Relaxed crystal structures

Ag2CdSiSe3S (Pc), relaxed in r2SCAN:
{"group": "Pn", "cell": {"a": 6.777, "b": 7.111, "c": 8.254, "beta": 89.85}, "sites": [["Ag", "2a", 0, 0.193, 0], ["Cd", "2a", -0.0135, 0.186, 0.4946], ["Ag", "2a", -0.0226, 0.6285, 0.2267], ["Si", "2a", -0.0073, 0.6842, 0.7403], ["Se", "2a", 0.385, 0.1773, 0.0065], ["Se", "2a", 0.3779, 0.1673, 0.4676], ["Se", "2a", 0.3692, 0.615, 0.2465], ["S", "2a", 0.3077, 0.6898, 0.7441]]}

Ag2ZnSiSe4 (Pc), relaxed in r2SCAN:
{"group": "Pn", "cell": {"a": 6.745, "b": 6.91, "c": 8.306, "beta": 89.63}, "sites": [["Ag", "2a", 0, 0.1758, 0], ["Zn", "2a", -0.0148, 0.1865, 0.5087], ["Ag", "2a", -0.0174, 0.649, 0.2506], ["Si", "2a", -0.0176, 0.6826, 0.7545], ["Se", "2a", 0.3857, 0.159, 0.0255], ["Se", "2a", 0.3507, 0.1818, 0.4819], ["Se", "2a", 0.3756, 0.632, 0.2452], ["Se", "2a", 0.3213, 0.7, 0.7647]]}
